Relaxed structures from a DFT study of a Si dangling bond (backed by one Ge, one O and one Si) near the interface of HfO2/SiO2 on Si0.75Ge0.25(001) strained to Si

They can include metastable forms and reference structures, such as a clean host or a free molecule. Learned potentials proposed many of the starting structures, and made any amorphous part.

A periodic cell (Ge22H3Hf33O130Si100, charge -1), relaxed in r2SCAN:
288
Lattice="10.8885 0 0 0 10.8885 0 1.0626 -0.3853 38.1647" pbc="T T T"
O 2.836 2.769 0.063
O 8.304 8.138 0.11
Si 4.042 3.866 0.225
Si 9.469 9.274 0.202
Si 1.589 1.752 0.329
Si 1.99 7.062 0.298
Si 4.06 9.392 0.281
Si 7.197 6.986 0.402
Si 7.495 1.805 0.492
Si 9.134 3.574 0.487
Ge 2.82 0.06 1.542
Si 0.235 8.143 1.501
Si 8.506 0.053 1.637
Si 5.668 2.778 1.61
Si 3.062 5.51 1.64
Ge 5.581 8.186 1.629
Ge 8.294 5.395 1.731
Ge 0.061 2.759 1.763
Si 4.285 1.38 2.94
Ge 1.55 4.214 2.999
Si 9.798 6.795 2.962
Si 1.511 9.527 2.972
Ge 7.012 9.617 2.973
Si 6.908 4.097 3.135
Si 4.328 6.811 3.111
Si 9.759 1.298 3.175
Si 5.604 0.046 4.375
Ge 2.925 2.74 4.362
Si 8.338 2.719 4.429
Si 0.192 5.513 4.43
Si 2.903 8.204 4.371
Ge 8.395 8.164 4.353
Si 0.25 -0.04 4.473
Si 5.643 5.478 4.516
Si 1.58 1.373 5.809
Si 6.966 1.374 5.755
Si 4.25 4.111 5.789
Si 9.726 4.104 5.781
Si 7.033 6.835 5.829
Si 1.553 6.858 5.753
Si 9.733 9.525 5.779
Si 4.277 9.554 5.772
Ge 8.347 0.01 7.139
Ge 5.605 2.724 7.15
Si 2.957 0.046 7.171
Si 0.201 2.741 7.163
Ge 2.891 5.487 7.16
Si 8.402 5.479 7.177
Si 5.647 8.2 7.17
Ge 11.061 8.151 7.174
Si 9.728 1.378 8.528
Ge 6.991 4.127 8.548
Si 4.299 6.824 8.543
Ge 1.56 9.57 8.547
Si 4.284 1.377 8.592
Si 1.535 4.111 8.556
Si 9.716 6.806 8.609
Si 7.002 9.54 8.566
Si 5.683 0.033 9.937
Si 11.026 0.008 9.913
Si 2.94 2.797 9.911
Si 5.613 5.476 9.942
Ge 8.357 2.71 9.956
Si 11.088 5.453 9.96
Ge 2.948 8.173 9.961
Si 8.351 8.193 9.954
Si 1.536 1.404 11.139
Si 9.697 4.12 11.3
Si 1.551 6.809 11.346
Si 6.967 6.83 11.284
Si 4.362 9.563 11.289
Si 6.997 1.349 11.399
Si 4.296 4.123 11.37
Si 9.692 9.551 11.367
Ge 2.943 0.106 12.505
Ge 11.073 2.687 12.568
Si 2.95 5.516 12.725
Ge 8.339 5.507 12.692
Si 11.066 8.168 12.701
Si 8.333 -0.009 12.809
Si 5.657 2.737 12.763
Ge 5.672 8.192 12.751
Si 1.631 9.589 13.873
Ge 1.481 4.152 13.958
Si 4.269 1.341 14.067
Si 9.767 1.345 14.072
Si 7 4.11 14.144
Si 9.8 6.775 14.11
Si 4.223 6.904 14.185
Ge 7.036 9.52 14.348
Si 2.615 2.531 15.205
Si 0.541 0.183 15.294
Si 8.745 3.022 15.334
Si 3.251 8.768 15.347
Si 5.845 5.752 15.43
Si 5.043 10.421 15.387
Si 11.032 5.345 15.528
Si 8.276 7.806 15.594
O 1.572 1.376 15.738
O 9.816 4.139 15.852
O 7.053 6.758 15.879
O 3.087 3.275 16.579
O 8.157 2.223 16.65
O 11.184 10.251 16.708
H 5.275 -0.034 16.797
O 2.48 8.661 16.83
O 5.143 5.374 16.861
O 8.893 8.05 17.117
Si 1.266 9.354 17.669
Si 2.604 3.365 18.11
O 6.478 3.531 18.13
Si 7.87 2.703 18.159
O 10.006 5.891 18.236
O 1.076 3.937 18.262
Si 5.315 4.642 18.274
Si 9.785 7.489 18.35
O 11.211 8.25 18.39
O 9.237 3.43 18.69
O 2.701 1.89 18.754
O 3.828 4.213 18.796
Si 10.512 4.461 18.812
O 1.945 10.251 18.845
O 7.484 1.455 19.097
O 5.928 5.589 19.451
Si 2.062 0.746 19.67
O 8.999 7.755 19.793
O 0.563 1.275 20.049
O 6.669 10.056 20.142
Si 7.537 0.532 20.401
O 10.746 4.691 20.396
O 9.126 0.234 20.631
O 2.916 0.556 21.033
Si 6.375 5.177 20.95
Si 10.395 1.021 21.215
O 7.82 4.526 21.24
Si 9.188 7.98 21.382
Hf 5.995 8.778 21.453
O 5.276 4.142 21.591
O 6.367 6.642 21.677
O 7.062 1.208 21.787
O 3.243 5.745 21.825
O 10.345 8.944 21.781
Hf 9.711 4.449 21.974
O 10.026 2.397 22.072
O 4.145 8.218 22.063
O 9.316 6.565 22.237
O 7.841 8.549 22.217
O 2.837 3.131 22.324
Si 3.88 4.35 22.343
O 1.543 7.686 22.315
O 11.067 0.273 22.494
Si 3.005 7.17 22.533
O 5.398 10.254 22.726
Hf 3.13 1.02 22.93
O 11.281 4.802 23.309
Hf 0.689 9.225 23.289
Hf 7.573 6.613 23.483
O 2.586 9.943 23.454
Hf 6.571 0.837 23.672
O 4.89 1.936 23.729
O 1.587 1.804 23.902
O 3.835 4.58 24.006
O 6.46 4.986 23.981
Hf 10.43 1.53 24.107
O 8.849 4.851 24.118
O 8.4 1.965 24.163
O 3.336 7.186 24.21
O 5.873 7.592 24.21
Hf 1.838 3.817 24.328
Hf 4.439 9.174 24.274
O 11.454 7.816 24.825
Hf 10.421 6.02 24.886
O 8.718 7.437 24.943
O 10.626 10.591 24.89
O 6.216 10.134 25.041
Hf 5.031 5.904 25.141
O 3.712 0.322 25.222
Hf 7.497 3.59 25.168
O 10.989 3.059 25.417
O 1.369 5.466 25.627
O 6.569 1.656 25.694
Hf 4.531 2.182 25.864
O 2.709 3 26.059
O 5.58 3.994 26.096
Hf 2.15 7.303 26.166
O 3.708 8.758 26.184
O 6.69 6.258 26.486
O 3.751 6.006 26.667
O 8.597 9.754 26.677
O 9.779 5.982 26.764
Hf 6.814 -0.255 26.901
Hf 8.29 7.57 26.934
Hf 10.516 10.406 26.942
O 1.449 0.761 27.007
O 1.275 9.107 27.026
O 7.988 3.742 27.064
Hf 3.016 10.46 27.057
O 9.917 1.437 27.191
Hf 0.932 2.701 27.308
O 4.683 0.884 27.51
O 6.48 8.811 27.71
Hf 6.501 4.901 28.048
O 1.937 6.891 28.228
O 9.966 7.932 28.174
O 7.257 1.12 28.342
O 10.382 3.899 28.356
Hf 8.869 2.481 28.531
O 2.23 3.779 28.476
O 4.893 3.664 28.623
Hf 3.372 5.457 28.65
O 8.015 6.156 28.706
Hf 9.948 5.841 28.903
O 5.215 6.38 29.005
O 2.765 9.706 29.023
O 10.611 10.32 29.029
Hf 0.826 8.497 29.132
Hf 5.587 1.866 29.356
O 0.914 1.853 29.504
Hf 5.753 8.32 29.54
O 7.29 3.453 29.558
O 5.401 10.477 29.82
O 3.717 1.495 30.049
O 11.059 6.923 30.268
O 9.268 1.865 30.427
Hf 2.346 2.957 30.354
O 2.891 5.101 30.536
O 7.371 8.195 30.517
Hf 10.889 0.476 30.738
Hf 3.596 10.351 30.676
O 9.527 4.651 30.888
O 4.393 8.459 31.043
O 0.909 9.347 31.041
O 5.839 2.491 31.391
Hf 7.918 3.229 31.547
O 1.936 0.841 31.754
O 1.042 3.672 31.807
Si 10.563 4.488 32.108
Si 7.699 8.39 32.087
O 3.49 3.366 32.224
O 7.06 4.916 32.217
O 9.159 7.827 32.35
Hf 11.152 7.855 32.297
O 9.869 0.079 32.43
O 2.38 7.198 32.412
O 7.452 9.937 32.463
Hf 2.5 5.169 32.614
Si 4.821 2.587 32.667
O 7.793 1.689 32.777
O 11.221 5.798 32.774
O 6.487 7.576 32.901
O 3.199 9.823 32.855
O 4.25 1.101 33.032
Si 8.396 0.231 33.075
Si 2.736 0.462 33.144
O 4.711 5.929 33.088
Hf 4.04 7.936 33.114
O 9.738 3.573 33.204
Si 6.361 5.923 33.236
O 5.43 3.308 33.997
O 11.18 8.713 34.082
O 1.91 0.769 34.459
O 2.427 5.178 34.574
O 7.172 5.824 34.647
O 8.248 0.05 34.697
Si 9.962 3.421 34.87
O 3.402 7.589 34.967
O 11.491 2.873 35.196
O 8.768 2.492 35.401
O 9.622 4.902 35.405
O 9.243 7.457 35.381
O 3.472 2.533 35.465
Si 5.099 2.787 35.528
Si 10.741 8.127 35.516
Si 1.94 1.952 35.581
Si 8.473 6.049 35.609
Si 2.424 6.429 35.599
Si 7.788 1.224 35.71
O 6.176 1.55 35.654
O 11.803 6.959 35.863
O 5.436 3.782 36.775
O 10.804 9.2 36.762
O 1.845 1.264 37.04
O 2.829 5.858 37.066
O 7.858 5.976 37.106
O 8.112 0.763 37.211
H 5.772 9.578 37.234
H 10.687 3.617 37.327
O 4.009 7.909 37.962

A periodic cell (Ge22H3Hf33O130Si100, charge -1), relaxed in r2SCAN:
288
Lattice="10.8885 0 0 0 10.8885 0 1.0626 -0.3853 38.1647" pbc="T T T"
O 2.841 2.77 0.065
O 8.308 8.143 0.112
Si 4.046 3.868 0.231
Si 9.473 9.278 0.206
Si 1.594 1.755 0.334
Si 1.996 7.066 0.305
Si 4.066 9.396 0.29
Si 7.202 6.991 0.407
Si 7.499 1.809 0.499
Si 9.139 3.579 0.495
Si 0.24 8.147 1.507
Ge 2.825 0.065 1.551
Si 8.512 0.057 1.643
Si 5.673 2.782 1.617
Si 3.067 5.512 1.646
Ge 5.587 8.19 1.639
Ge 8.298 5.402 1.737
Ge 0.068 2.762 1.768
Si 4.291 1.385 2.95
Ge 1.557 4.216 3.007
Si 9.801 6.8 2.969
Si 1.516 9.531 2.98
Ge 7.018 9.622 2.983
Si 6.912 4.103 3.14
Si 4.333 6.814 3.119
Si 9.766 1.302 3.18
Si 5.612 0.053 4.385
Ge 2.932 2.745 4.375
Si 8.346 2.726 4.429
Si 0.194 5.514 4.437
Si 2.907 8.208 4.379
Ge 8.401 8.17 4.365
Si 0.255 -0.035 4.482
Si 5.647 5.482 4.525
Si 1.584 1.376 5.82
Si 6.977 1.386 5.76
Si 4.258 4.117 5.804
Si 9.73 4.106 5.793
Si 7.036 6.84 5.84
Si 1.554 6.86 5.758
Si 9.738 9.533 5.792
Si 4.281 9.559 5.779
Ge 8.353 0.027 7.149
Si 2.965 0.051 7.182
Si 0.205 2.744 7.177
Ge 5.622 2.734 7.162
Ge 2.889 5.493 7.168
Si 8.406 5.482 7.189
Si 5.651 8.208 7.18
Ge 11.064 8.15 7.183
Si 9.731 1.389 8.55
Si 4.3 6.827 8.548
Si 4.296 1.387 8.596
Si 1.535 4.119 8.568
Ge 7.005 4.133 8.573
Si 9.718 6.807 8.619
Ge 1.564 9.57 8.552
Si 7.01 9.556 8.568
Si 5.697 0.049 9.945
Si 11.031 0.001 9.913
Si 2.95 2.803 9.905
Si 5.608 5.487 9.945
Si 8.347 8.201 9.946
Ge 8.386 2.737 9.996
Si 11.08 5.449 9.977
Ge 2.957 8.181 9.974
Si 1.562 1.386 11.118
Si 6.943 6.864 11.272
Si 4.377 9.574 11.29
Si 7.008 1.365 11.416
Si 4.297 4.13 11.37
Si 9.719 4.142 11.381
Si 1.549 6.812 11.351
Si 9.69 9.547 11.364
Ge 2.961 0.114 12.491
Ge 11.118 2.673 12.587
Si 2.973 5.548 12.732
Ge 8.316 5.534 12.725
Ge 5.675 8.22 12.748
Si 11.085 8.191 12.71
Si 8.352 -0.006 12.815
Si 5.664 2.766 12.776
Si 1.655 9.611 13.876
Ge 1.618 4.092 13.988
Si 4.291 1.335 14.061
Si 9.782 1.342 14.085
Si 9.727 6.905 14.143
Si 6.995 4.126 14.187
Si 4.239 6.94 14.192
Ge 7.03 9.548 14.36
Si 10.4 4.776 14.685
Si 0.55 0.184 15.298
Si 2.676 2.476 15.261
Si 3.261 8.786 15.347
Si 8.691 2.953 15.355
Si 5.045 10.435 15.386
Si 5.836 5.781 15.451
Si 8.232 7.873 15.655
O 1.577 1.375 15.773
O 7.052 6.776 15.92
O 9.778 4.039 16.065
O 3.148 3.234 16.622
O 8.091 2.139 16.666
O 11.184 10.249 16.708
H 5.29 -0.005 16.789
O 2.471 8.646 16.823
O 5.106 5.429 16.877
O 8.873 8.113 17.162
Si 1.277 9.368 17.668
Si 7.813 2.7 18.15
Si 2.598 3.378 18.129
O 6.424 3.534 18.077
O 10.081 5.925 18.092
O 1.063 3.952 18.181
Si 5.288 4.664 18.273
Si 9.799 7.499 18.345
O 11.219 8.272 18.398
O 9.172 3.469 18.655
Si 10.479 4.472 18.706
O 2.696 1.929 18.821
O 3.796 4.264 18.811
O 1.974 10.273 18.826
O 7.423 1.5 19.146
O 5.942 5.58 19.451
Si 2.061 0.748 19.69
O 9.024 7.688 19.799
O 11.44 1.253 20.049
O 6.656 10.057 20.152
O 10.7 4.712 20.302
Si 7.516 0.538 20.416
O 9.109 0.241 20.611
Si 6.377 5.175 20.954
O 2.904 0.538 21.055
Si 10.377 1.018 21.212
O 7.825 4.536 21.255
Si 9.204 7.966 21.383
Hf 5.996 8.777 21.468
O 5.278 4.138 21.589
O 6.363 6.641 21.678
O 7.062 1.196 21.816
O 3.243 5.74 21.826
O 10.359 8.943 21.753
Hf 9.738 4.459 21.926
O 10.024 2.406 22.057
O 4.141 8.216 22.058
O 7.854 8.537 22.206
O 2.845 3.123 22.327
Si 3.884 4.346 22.345
O 9.342 6.562 22.253
O 1.541 7.68 22.316
O 11.031 0.269 22.499
Si 3.005 7.167 22.532
O 5.393 10.252 22.74
Hf 3.138 1.013 22.949
O 11.286 4.791 23.287
Hf 0.685 9.223 23.285
Hf 7.578 6.598 23.477
O 2.578 9.935 23.462
Hf 6.569 0.829 23.696
O 4.896 1.939 23.745
O 1.582 1.797 23.894
O 3.835 4.58 24.006
O 6.459 4.98 23.981
Hf 10.424 1.531 24.107
O 8.851 4.843 24.116
O 8.399 1.958 24.17
O 3.336 7.184 24.209
O 5.875 7.587 24.202
Hf 1.839 3.812 24.322
Hf 4.437 9.166 24.281
O 11.449 7.816 24.819
Hf 10.418 6.014 24.874
O 8.714 7.431 24.938
O 10.627 10.593 24.893
Hf 5.032 5.902 25.142
O 6.211 10.124 25.056
O 3.71 0.322 25.222
Hf 7.501 3.588 25.166
O 10.992 3.059 25.414
O 1.369 5.465 25.611
O 6.572 1.65 25.709
Hf 4.534 2.182 25.877
O 2.709 2.996 26.055
O 5.582 3.993 26.096
Hf 2.144 7.299 26.163
O 3.706 8.752 26.188
O 6.689 6.257 26.485
O 3.747 6.003 26.665
O 8.596 9.753 26.679
O 9.785 5.983 26.757
Hf 6.812 -0.259 26.915
Hf 8.291 7.566 26.93
Hf 10.515 10.405 26.943
O 1.449 0.759 27.009
O 1.272 9.105 27.025
O 7.989 3.74 27.063
Hf 3.014 10.456 27.058
O 9.918 1.437 27.193
Hf 0.932 2.699 27.308
O 4.683 0.876 27.514
O 6.484 8.803 27.716
Hf 6.502 4.897 28.047
O 1.931 6.884 28.225
O 9.966 7.93 28.173
O 7.26 1.117 28.352
O 10.384 3.899 28.355
Hf 8.87 2.482 28.534
O 2.233 3.774 28.474
O 4.896 3.655 28.619
Hf 3.37 5.456 28.649
O 8.019 6.154 28.702
Hf 9.951 5.842 28.9
O 5.215 6.374 29.005
O 2.764 9.702 29.024
O 10.611 10.318 29.031
Hf 0.825 8.497 29.133
Hf 5.59 1.864 29.362
O 0.916 1.853 29.506
Hf 5.756 8.313 29.545
O 7.292 3.454 29.56
O 5.401 10.471 29.821
O 3.719 1.492 30.053
O 11.058 6.924 30.268
O 9.271 1.866 30.429
Hf 2.348 2.955 30.356
O 2.891 5.099 30.536
O 7.373 8.191 30.522
Hf 10.891 0.475 30.741
Hf 3.596 10.347 30.677
O 9.531 4.651 30.889
O 4.393 8.455 31.044
O 0.912 9.346 31.043
O 5.842 2.492 31.395
Hf 7.921 3.231 31.551
O 1.938 0.841 31.757
O 1.045 3.671 31.81
Si 10.566 4.488 32.109
Si 7.702 8.39 32.092
O 3.493 3.367 32.225
O 7.063 4.917 32.222
Hf 11.155 7.855 32.3
O 9.872 0.08 32.433
O 2.383 7.198 32.415
O 9.162 7.828 32.354
O 7.455 9.938 32.466
Hf 2.503 5.169 32.617
Si 4.824 2.588 32.672
O 7.796 1.69 32.779
O 11.225 5.799 32.775
O 6.489 7.577 32.907
O 3.203 9.824 32.856
O 4.253 1.103 33.036
Si 8.399 0.233 33.079
Si 2.739 0.463 33.147
O 4.714 5.93 33.091
Hf 4.043 7.937 33.118
O 9.741 3.575 33.207
Si 6.364 5.923 33.241
O 5.432 3.309 34.002
O 11.184 8.713 34.086
O 1.914 0.77 34.462
O 2.43 5.18 34.577
O 8.25 0.053 34.701
O 7.175 5.825 34.652
Si 9.965 3.423 34.873
O 3.404 7.591 34.97
O 11.495 2.874 35.2
O 8.771 2.495 35.404
O 9.625 4.904 35.408
O 9.247 7.459 35.385
O 3.475 2.535 35.468
Si 5.103 2.789 35.533
Si 10.745 8.129 35.521
Si 1.944 1.953 35.585
Si 8.477 6.051 35.615
Si 2.427 6.431 35.603
Si 7.792 1.227 35.716
O 6.179 1.552 35.658
O 11.806 6.96 35.867
O 5.439 3.785 36.779
O 10.81 9.203 36.766
O 1.85 1.265 37.044
O 2.834 5.862 37.071
O 7.862 5.979 37.112
O 8.117 0.767 37.216
H 5.779 9.582 37.244
H 10.688 3.621 37.333
O 4.016 7.912 37.969

A periodic cell (Ge22H3Hf33O130Si100, net moment 1 μB), relaxed in r2SCAN:
288
Lattice="10.8885 0 0 0 10.8885 0 1.0626 -0.3853 38.1647" pbc="T T T"
O 2.835 2.769 0.086
O 8.302 8.141 0.134
Si 4.04 3.867 0.23
Si 9.468 9.275 0.207
Si 1.585 1.754 0.334
Si 1.99 7.062 0.3
Si 4.061 9.395 0.288
Si 7.196 6.985 0.408
Si 7.495 1.808 0.493
Si 9.134 3.578 0.493
Ge 2.817 0.062 1.549
Si 0.235 8.142 1.506
Si 8.506 0.056 1.641
Si 5.668 2.778 1.615
Si 3.061 5.511 1.645
Ge 5.579 8.185 1.637
Ge 8.293 5.395 1.741
Ge 0.058 2.759 1.771
Si 4.284 1.38 2.945
Ge 1.547 4.217 3.005
Si 9.798 6.796 2.97
Si 1.509 9.527 2.977
Ge 7.01 9.62 2.977
Si 6.904 4.096 3.141
Si 4.324 6.811 3.117
Si 9.755 1.299 3.181
Si 5.602 0.047 4.381
Ge 2.921 2.741 4.365
Si 8.334 2.718 4.434
Si 0.19 5.513 4.443
Si 2.9 8.205 4.377
Ge 8.391 8.165 4.356
Si 0.246 -0.041 4.476
Si 5.639 5.477 4.521
Si 1.576 1.373 5.811
Si 6.963 1.373 5.763
Si 4.247 4.11 5.794
Si 9.721 4.101 5.787
Si 7.029 6.835 5.831
Si 1.554 6.86 5.764
Si 9.729 9.525 5.783
Si 4.273 9.553 5.776
Ge 8.343 0.008 7.146
Si 2.952 0.047 7.174
Ge 5.6 2.724 7.156
Si 11.083 2.736 7.167
Ge 2.891 5.485 7.169
Si 8.396 5.477 7.18
Si 5.644 8.199 7.173
Ge 11.057 8.154 7.182
Si 9.722 1.376 8.536
Si 4.277 1.377 8.595
Si 1.526 4.11 8.557
Ge 6.985 4.127 8.555
Si 4.301 6.824 8.552
Si 9.71 6.802 8.608
Si 6.995 9.539 8.57
Ge 1.555 9.577 8.556
Si 5.675 0.033 9.939
Si 11.02 0.011 9.927
Si 2.928 2.797 9.91
Ge 8.348 2.707 9.963
Si 5.612 5.474 9.957
Si 11.079 5.451 9.963
Ge 2.946 8.177 9.964
Si 8.345 8.184 9.952
Si 1.534 1.408 11.154
Si 9.69 4.119 11.307
Si 1.546 6.809 11.34
Si 6.969 6.832 11.302
Si 4.358 9.564 11.293
Si 6.986 1.346 11.403
Si 4.283 4.118 11.368
Si 9.68 9.541 11.363
Ge 2.94 0.104 12.513
Ge 11.045 2.674 12.583
Si 2.957 5.541 12.724
Ge 8.316 5.474 12.714
Si 11.081 8.18 12.698
Si 8.318 -0.028 12.803
Si 5.635 2.731 12.761
Ge 5.668 8.198 12.758
Ge 1.551 4.098 13.945
Si 1.63 9.598 13.888
Si 4.27 1.326 14.077
Si 9.748 1.308 14.074
Si 9.731 6.852 14.102
Si 6.949 4.097 14.167
Si 4.223 6.918 14.196
Ge 7.017 9.528 14.364
Si 2.637 2.496 15.247
Si 0.53 0.178 15.313
Si 8.657 2.936 15.32
Si 10.873 5.212 15.294
Si 3.244 8.772 15.364
Si 5.037 10.422 15.412
Si 5.821 5.762 15.459
Si 8.236 7.837 15.638
O 1.552 1.38 15.755
O 9.753 4.082 15.782
O 7.05 6.748 15.897
O 3.098 3.271 16.597
O 8.14 2.165 16.668
O 11.176 10.248 16.72
H 5.272 -0.027 16.818
O 2.461 8.648 16.835
O 5.096 5.419 16.881
O 8.888 8.071 17.134
Si 1.266 9.366 17.69
O 6.47 3.562 18.046
Si 2.601 3.37 18.132
O 10.074 5.905 18.121
Si 7.846 2.716 18.161
O 1.072 3.964 18.215
Si 5.306 4.659 18.283
Si 9.79 7.488 18.357
O 11.211 8.258 18.395
O 9.222 3.471 18.63
O 2.686 1.901 18.774
O 3.823 4.221 18.807
Si 10.508 4.481 18.79
O 1.96 10.265 18.843
O 7.438 1.517 19.141
O 5.944 5.58 19.455
Si 2.06 0.75 19.699
O 9.007 7.696 19.793
O 11.445 1.268 20.057
O 6.655 10.074 20.145
Si 7.52 0.55 20.419
O 10.718 4.728 20.364
O 9.115 0.254 20.6
Si 6.384 5.185 20.966
O 2.917 0.555 21.051
Si 10.377 1.026 21.22
O 7.83 4.53 21.235
Si 9.2 7.977 21.383
Hf 5.997 8.796 21.475
O 5.284 4.15 21.596
O 6.379 6.655 21.675
O 10.372 8.942 21.73
O 7.066 1.21 21.814
O 3.251 5.748 21.824
Hf 9.719 4.46 21.982
O 4.145 8.223 22.046
O 10.022 2.413 22.062
O 9.327 6.573 22.248
O 7.859 8.563 22.207
O 2.852 3.131 22.329
O 1.546 7.685 22.313
Si 3.888 4.356 22.353
O 11.023 0.269 22.503
Si 3.011 7.175 22.532
O 5.39 10.269 22.741
Hf 3.143 1.023 22.958
O 11.289 4.805 23.301
Hf 0.686 9.223 23.282
Hf 7.579 6.627 23.493
O 2.576 9.943 23.455
Hf 6.573 0.842 23.702
O 4.899 1.952 23.749
O 1.581 1.804 23.892
O 3.836 4.592 24.011
O 6.466 5 23.981
Hf 10.426 1.53 24.123
O 8.856 4.853 24.109
O 8.401 1.972 24.17
O 3.343 7.197 24.207
O 5.877 7.608 24.201
Hf 1.841 3.819 24.332
Hf 4.433 9.182 24.287
O 11.454 7.819 24.818
Hf 10.423 6.022 24.892
O 8.723 7.443 24.948
O 10.629 10.592 24.897
Hf 5.035 5.915 25.145
O 6.211 10.139 25.057
O 3.707 0.33 25.216
Hf 7.498 3.598 25.174
O 10.993 3.067 25.418
O 1.374 5.471 25.624
O 6.575 1.663 25.711
Hf 4.536 2.191 25.885
O 2.71 3.001 26.058
O 5.582 4.004 26.092
Hf 2.148 7.307 26.169
O 3.708 8.763 26.189
O 6.693 6.263 26.485
O 3.752 6.014 26.668
O 8.594 9.759 26.684
O 9.784 5.985 26.767
Hf 6.81 -0.256 26.922
Hf 8.291 7.576 26.944
O 1.448 0.766 27.01
O 1.273 9.109 27.028
Hf 10.513 10.41 26.95
O 7.99 3.748 27.066
Hf 3.011 10.464 27.063
O 9.916 1.443 27.192
Hf 0.931 2.705 27.316
O 4.683 0.877 27.513
O 6.486 8.805 27.719
Hf 6.502 4.905 28.052
O 1.934 6.892 28.229
O 9.966 7.935 28.179
O 7.259 1.122 28.354
O 10.383 3.903 28.361
Hf 8.869 2.485 28.538
O 2.234 3.779 28.478
O 4.897 3.656 28.612
Hf 3.37 5.461 28.652
O 8.016 6.162 28.707
Hf 9.948 5.845 28.91
O 5.216 6.376 29.008
O 2.763 9.709 29.025
O 10.611 10.323 29.035
Hf 0.826 8.502 29.137
Hf 5.589 1.869 29.366
O 0.915 1.857 29.508
Hf 5.755 8.317 29.55
O 7.291 3.459 29.563
O 5.4 10.473 29.821
O 3.719 1.496 30.055
O 11.059 6.928 30.274
O 9.269 1.87 30.433
Hf 2.347 2.959 30.359
O 2.894 5.102 30.539
O 7.372 8.193 30.527
Hf 10.89 0.479 30.745
Hf 3.596 10.351 30.679
O 9.528 4.656 30.894
O 4.391 8.459 31.048
O 0.912 9.351 31.047
O 5.841 2.495 31.398
Hf 7.919 3.234 31.553
O 1.938 0.846 31.76
O 1.044 3.677 31.812
Si 10.565 4.494 32.113
Si 7.699 8.394 32.096
O 3.491 3.371 32.229
O 7.061 4.919 32.229
Hf 11.153 7.859 32.301
O 9.87 0.082 32.436
O 2.38 7.202 32.419
O 9.16 7.833 32.362
O 7.451 9.942 32.469
Hf 2.502 5.174 32.617
Si 4.822 2.592 32.673
O 7.795 1.695 32.787
O 11.222 5.803 32.78
O 6.487 7.58 32.912
O 3.202 9.828 32.861
O 4.252 1.109 33.045
Si 8.397 0.235 33.08
Si 2.738 0.467 33.149
O 4.711 5.932 33.096
Hf 4.041 7.941 33.12
O 9.741 3.577 33.212
Si 6.36 5.927 33.244
O 5.429 3.314 34.006
O 11.184 8.712 34.092
O 1.911 0.773 34.465
O 2.424 5.179 34.58
O 8.249 0.053 34.703
O 7.17 5.827 34.658
Si 9.963 3.425 34.874
O 3.401 7.592 34.976
O 11.491 2.877 35.21
O 8.771 2.497 35.413
O 9.623 4.904 35.416
O 9.243 7.46 35.398
O 3.473 2.535 35.482
Si 5.1 2.79 35.533
Si 10.743 8.127 35.523
Si 1.94 1.956 35.586
Si 8.474 6.05 35.615
Si 2.423 6.43 35.602
Si 7.79 1.229 35.712
O 6.177 1.555 35.665
O 11.804 6.961 35.881
O 5.433 3.783 36.786
O 10.803 9.201 36.773
O 1.844 1.267 37.049
O 2.831 5.858 37.072
O 7.86 5.974 37.118
O 8.111 0.765 37.217
H 5.777 9.583 37.246
H 10.695 3.63 37.34
O 4.009 7.912 37.976
